Relaxed structures: P-3m1 SrZn2As2(0001) on F-43m AlAs(111)B

4 cells of SrZn2As2(0001) on 4 of AlAs(111)B, with [1-210] along [10-1]; the film is strained by −4.6% and −4.6% in the plane and +2.9% along its normal. The learned potential PET-MAD placed the film on the substrate, for up to three pairs of terminations. DFT then relaxed up to 6 Å on each side of the interface, with the rest of the substrate held and the rest of the film rigid, and the same atoms of each slab alone.

The interface (28 Al, 60 As, 16 Sr and 32 Zn atoms), relaxed in r2SCAN+rVV10:
136
Lattice="8.0146 0 0 -4.0073 6.9409 0 0 0 64" pbc="T T F"
As 0.003 0.254 6.988
Al 4.009 2.483 6.957
As -1.778 3.336 6.99
As 1.782 3.336 6.988
Al -2.151 5.691 6.959
Al 2.156 5.692 6.953
As 0.003 6.937 7.072
Al 0.006 0 9.455
Al -1.998 3.466 9.457
Al 2.006 3.466 9.454
Al 0.007 6.939 9.579
As 1.996 1.162 10.336
As 6.03 1.161 10.336
As 0.005 4.609 10.336
As 4.011 4.626 10.334
Al 2.004 1.157 12.781
Al 6.011 1.157 12.781
Al 0 4.627 12.781
Al 4.007 4.627 12.781
As 0 2.314 13.599
As 4.007 2.314 13.599
As -2.004 5.784 13.599
As 2.004 5.784 13.599
Al 0 2.314 16.053
Al 4.007 2.314 16.053
Al -2.004 5.784 16.053
Al 2.004 5.784 16.053
As 0 0 16.871
As 4.007 0 16.871
As -2.004 3.47 16.871
As 2.004 3.47 16.871
Al 0 0 19.325
Al 4.007 0 19.325
Al -2.004 3.47 19.325
Al 2.004 3.47 19.325
As 2.004 1.157 20.143
As 6.011 1.157 20.143
As 0 4.627 20.143
As 4.007 4.627 20.143
Al 2.004 1.157 22.597
Al 6.011 1.157 22.597
Al 0 4.627 22.597
Al 4.007 4.627 22.597
As 2.002 5.785 23.348
As 0.005 2.311 23.427
As 4 2.31 23.428
As -2.004 5.792 23.429
Al 2.004 5.779 25.754
Al -0.04 2.334 25.895
Al 4.038 2.333 25.897
Al -2.008 5.744 25.899
As 1.997 3.495 26.709
As 6.005 3.471 26.712
As 0.02 6.927 26.72
As 3.978 6.93 26.71
Al 1.981 5.806 28.652
Zn 5.994 3.486 29.118
Zn 0.143 0.106 29.199
Zn 3.83 0.106 29.216
Zn 1.987 3.304 29.196
As 6 1.131 30.026
As 0.021 4.657 30.026
As 3.96 4.66 30.017
As 1.987 1.173 30.184
Sr -0.035 2.339 32.106
Sr 3.998 2.338 32.108
Sr -2.025 5.788 32.108
Sr 1.984 5.801 32.194
As 3.974 0.025 34.147
As 7.998 0.025 34.147
As 1.978 3.481 34.148
As 5.985 3.49 34.136
Zn 1.981 1.175 34.92
Zn 5.988 1.175 34.92
Zn -0.023 4.646 34.92
Zn 3.984 4.646 34.92
Zn 3.984 0.018 36.752
Zn 7.991 0.018 36.752
Zn 1.98 3.489 36.752
Zn 5.987 3.489 36.752
As 1.98 1.176 37.542
As 5.987 1.176 37.542
As -0.024 4.646 37.542
As 3.984 4.646 37.542
Sr -0.023 2.332 39.566
Sr 3.984 2.332 39.566
Sr -2.027 5.803 39.566
Sr 1.98 5.803 39.566
As 3.985 0.018 41.589
As 7.992 0.018 41.589
As 1.981 3.489 41.589
As 5.988 3.489 41.589
Zn 1.981 1.175 42.379
Zn 5.988 1.175 42.379
Zn -0.023 4.646 42.379
Zn 3.984 4.646 42.379
Zn 3.984 0.018 44.211
Zn 7.991 0.018 44.211
Zn 1.98 3.489 44.211
Zn 5.987 3.489 44.211
As 1.98 1.176 45.001
As 5.987 1.176 45.001
As -0.024 4.646 45.001
As 3.984 4.646 45.001
Sr -0.023 2.332 47.024
Sr 3.984 2.332 47.024
Sr -2.027 5.803 47.024
Sr 1.98 5.803 47.024
As 3.985 0.018 49.047
As 7.992 0.018 49.047
As 1.981 3.489 49.047
As 5.988 3.489 49.047
Zn 1.981 1.175 49.838
Zn 5.988 1.175 49.838
Zn -0.023 4.646 49.838
Zn 3.984 4.646 49.838
Zn 3.984 0.018 51.669
Zn 7.991 0.018 51.669
Zn 1.98 3.489 51.669
Zn 5.987 3.489 51.669
As 1.98 1.176 52.46
As 5.987 1.176 52.46
As -0.024 4.646 52.46
As 3.984 4.646 52.46
Sr -0.026 2.333 54.482
Sr 3.982 2.333 54.482
Sr -2.029 5.804 54.482
Sr 1.978 5.804 54.482
As 3.985 0.017 56.637
As 7.992 0.017 56.637
As 1.981 3.487 56.637
As 5.988 3.487 56.637
Zn 1.979 1.176 57.065
Zn 5.987 1.176 57.065
Zn -0.025 4.647 57.065
Zn 3.983 4.647 57.065

The strained slab of P-3m1 SrZn2As2(0001) alone (32 As, 16 Sr and 32 Zn atoms), relaxed in r2SCAN+rVV10:
80
Lattice="8.0146 0 0 -4.0073 6.9409 0 0 0 40.96" pbc="T T F"
Zn 3.991 0.015 6.71
Zn 7.996 0.016 6.711
Zn 1.987 3.485 6.709
Zn 5.995 3.486 6.711
As 1.985 1.171 7.142
As 5.992 1.172 7.15
As -0.018 4.642 7.144
As 3.989 4.642 7.144
Sr -0.019 2.329 9.302
Sr 3.988 2.328 9.299
Sr -2.023 5.799 9.3
Sr 1.984 5.799 9.302
As 3.99 0.015 11.323
As 7.998 0.015 11.323
As 1.987 3.485 11.323
As 5.994 3.485 11.323
Zn 1.987 1.171 12.106
Zn 5.995 1.171 12.106
Zn -0.016 4.641 12.106
Zn 3.991 4.641 12.106
Zn 3.99 0.014 13.938
Zn 7.997 0.014 13.938
Zn 1.986 3.485 13.938
Zn 5.994 3.485 13.938
As 1.986 1.171 14.729
As 5.994 1.171 14.729
As -0.017 4.642 14.729
As 3.99 4.642 14.729
Sr -0.017 2.328 16.752
Sr 3.99 2.328 16.752
Sr -2.02 5.799 16.752
Sr 1.987 5.799 16.752
As 3.991 0.014 18.775
As 7.998 0.014 18.775
As 1.987 3.485 18.775
As 5.995 3.485 18.775
Zn 1.987 1.171 19.565
Zn 5.995 1.171 19.565
Zn -0.016 4.641 19.565
Zn 3.991 4.641 19.565
Zn 3.99 0.014 21.397
Zn 7.997 0.014 21.397
Zn 1.986 3.485 21.397
Zn 5.994 3.485 21.397
As 1.986 1.171 22.187
As 5.994 1.171 22.187
As -0.017 4.642 22.187
As 3.99 4.642 22.187
Sr -0.017 2.328 24.21
Sr 3.99 2.328 24.21
Sr -2.02 5.799 24.21
Sr 1.987 5.799 24.21
As 3.991 0.014 26.234
As 7.998 0.014 26.234
As 1.987 3.485 26.234
As 5.995 3.485 26.234
Zn 1.987 1.171 27.024
Zn 5.995 1.171 27.024
Zn -0.016 4.641 27.024
Zn 3.991 4.641 27.024
Zn 3.99 0.014 28.855
Zn 7.997 0.014 28.855
Zn 1.986 3.485 28.855
Zn 5.994 3.485 28.855
As 1.986 1.171 29.646
As 5.994 1.171 29.646
As -0.017 4.642 29.646
As 3.99 4.642 29.646
Sr -0.019 2.329 31.668
Sr 3.988 2.329 31.668
Sr -2.023 5.8 31.668
Sr 1.985 5.8 31.668
As 3.991 0.013 33.823
As 7.998 0.013 33.823
As 1.988 3.483 33.823
As 5.995 3.483 33.823
Zn 1.986 1.172 34.251
Zn 5.993 1.172 34.251
Zn -0.018 4.643 34.251
Zn 3.989 4.643 34.251

The interface (28 Al, 60 As, 16 Sr and 32 Zn atoms), relaxed in r2SCAN+rVV10:
136
Lattice="8.0146 0 0 -4.0073 6.9409 0 0 0 67.2" pbc="T T F"
As -2.002 5.779 7.281
Al -1.998 3.742 8.844
Al -3.765 6.802 8.85
Al -0.237 6.798 8.85
As 6.011 1.151 9.333
Al 2.009 3.471 9.719
As 2.007 1.136 9.985
As -0.015 4.633 9.99
As 4.031 4.636 9.989
Al 6.011 1.159 12.065
Al 2.004 1.164 12.407
Al 0.008 4.623 12.41
Al 4.001 4.624 12.41
As 0 2.314 13.133
As 4.007 2.314 13.133
As -2.004 5.784 13.133
As 2.004 5.784 13.133
Al 0 2.314 15.587
Al 4.007 2.314 15.587
Al -2.004 5.784 15.587
Al 2.004 5.784 15.587
As 0 0 16.405
As 4.007 0 16.405
As -2.004 3.47 16.405
As 2.004 3.47 16.405
Al 0 0 18.859
Al 4.007 0 18.859
Al -2.004 3.47 18.859
Al 2.004 3.47 18.859
As 2.004 1.157 19.677
As 6.011 1.157 19.677
As 0 4.627 19.677
As 4.007 4.627 19.677
Al 2.004 1.157 22.131
Al 6.011 1.157 22.131
Al 0 4.627 22.131
Al 4.007 4.627 22.131
As 0 2.314 22.949
As 4.007 2.314 22.949
As -2.004 5.784 22.949
As 2.004 5.784 22.949
Al -0.012 2.302 25.407
Al 3.995 2.319 25.401
Al -2.025 5.794 25.407
Al 2.006 5.797 25.407
As 8.005 0.004 26.223
As -2.005 3.481 26.218
As 1.977 3.484 26.215
As -0.012 6.934 26.217
Al 4.003 0.556 28.591
Al 2.498 3.182 28.576
Al 5.524 3.191 28.592
Al 8.007 0.001 28.671
As 1.92 1.123 29.67
As 6.078 1.113 29.683
As 3.992 4.711 29.671
Zn 2.007 1.183 32.157
Zn 5.962 1.176 32.167
Zn 3.978 4.598 32.157
Zn -0.025 4.631 32.423
As -0.002 2.296 32.923
As -2.017 5.782 32.921
As 2.009 5.78 32.922
As 4.006 2.305 32.984
Sr 3.995 6.937 34.928
Sr 3.997 0.005 34.961
Sr 2.002 3.461 34.959
Sr 5.992 3.461 34.96
As 1.981 1.155 37.046
As 5.994 1.155 37.047
As -0.02 4.627 37.048
As 3.988 4.63 37.046
Zn -0.01 2.308 37.806
Zn 3.997 2.308 37.806
Zn -2.014 5.778 37.806
Zn 1.994 5.778 37.806
Zn 1.993 1.151 39.638
Zn 6 1.151 39.638
Zn -0.011 4.621 39.638
Zn 3.996 4.621 39.638
As -0.011 2.308 40.428
As 3.996 2.308 40.428
As -2.015 5.778 40.428
As 1.993 5.778 40.428
Sr 1.993 3.465 42.452
Sr 6 3.465 42.452
Sr -0.01 6.935 42.452
Sr 3.997 6.935 42.452
As 1.994 1.151 44.475
As 6.001 1.151 44.475
As -0.01 4.621 44.475
As 3.997 4.621 44.475
Zn -0.01 2.308 45.265
Zn 3.997 2.308 45.265
Zn -2.014 5.778 45.265
Zn 1.994 5.778 45.265
Zn 1.993 1.151 47.097
Zn 6 1.151 47.097
Zn -0.011 4.621 47.097
Zn 3.996 4.621 47.097
As -0.011 2.308 47.887
As 3.996 2.308 47.887
As -2.015 5.778 47.887
As 1.993 5.778 47.887
Sr 1.993 3.465 49.91
Sr 6 3.465 49.91
Sr -0.01 6.935 49.91
Sr 3.997 6.935 49.91
As 1.994 1.151 51.934
As 6.001 1.151 51.934
As -0.01 4.621 51.934
As 3.997 4.621 51.934
Zn -0.01 2.308 52.724
Zn 3.997 2.308 52.724
Zn -2.014 5.778 52.724
Zn 1.994 5.778 52.724
Zn 1.993 1.151 54.555
Zn 6 1.151 54.555
Zn -0.011 4.621 54.555
Zn 3.996 4.621 54.555
As -0.011 2.308 55.346
As 3.996 2.308 55.346
As -2.015 5.778 55.346
As 1.993 5.778 55.346
Sr 1.991 3.466 57.368
Sr 5.998 3.466 57.368
Sr -0.013 6.936 57.368
Sr 3.994 6.936 57.368
As 1.994 1.149 59.523
As 6.001 1.149 59.523
As -0.01 4.619 59.523
As 3.997 4.619 59.523
Zn -0.012 2.308 59.951
Zn 3.996 2.308 59.951
Zn -2.015 5.779 59.951
Zn 1.992 5.779 59.951
